Relaxed crystal structures

Hf3CN2 (Immm), relaxed in r2SCAN:
{"group": "Immm", "cell": {"a": 3.228, "b": 4.558, "c": 9.705}, "sites": [["Hf", "2a", 0, 0, 0], ["Hf", "4i", 0, 0, 0.3368], ["C", "2d", 0.5, 0, 0.5], ["N", "4j", 0.5, 0, 0.166]]}

Zr5Si2As2 (Cmce), relaxed in r2SCAN:
{"group": "Cmce", "cell": {"a": 13.641, "b": 7.129, "c": 7.066}, "sites": [["Zr", "4a", 0, 0, 0], ["Zr", "16g", 0.1345, 0.1663, 0.3338], ["Si", "8f", 0, 0.1249, 0.6242], ["As", "8d", 0.203, 0, 0]]}

Ti4GeSb2 (I4/mcm), relaxed in r2SCAN:
{"group": "I4/mcm", "cell": {"a": 10.334, "c": 4.987}, "sites": [["Ti", "16k", 0.0833, 0.2097, 0], ["Ge", "4a", 0, 0, 0.25], ["Sb", "8h", 0.1462, 0.6462, 0]]}

HfTi2P (Cmcm), relaxed in r2SCAN:
{"group": "Cmcm", "cell": {"a": 3.476, "b": 9.809, "c": 7.763}, "sites": [["Hf", "4c", 0, 0.0558, 0.25], ["Ti", "8f", 0, 0.3586, 0.0439], ["P", "4c", 0, 0.7683, 0.25]]}

HfTi2P (P42/n), relaxed in r2SCAN:
{"group": "P4_2/n", "origin": 2, "cell": {"a": 10.168, "c": 5.148}, "sites": [["Ti", "8g", 0.1665, 0.6435, 0.709], ["Hf", "8g", 0.106, 0.2796, 0.5286], ["Ti", "8g", 0.0701, 0.5344, 0.2366], ["P", "8g", 0.037, 0.2933, 0.0376]]}

Ti6CN2 (C2/m), relaxed in r2SCAN:
{"group": "C2/m", "cell": {"a": 5.166, "b": 9.154, "c": 4.828, "beta": 95.35}, "sites": [["Ti", "4i", 0.1858, 0, 0.2394], ["Ti", "8j", 0.1879, 0.3308, 0.242], ["C", "2b", 0, 0.5, 0], ["N", "4g", 0, 0.1666, 0]]}
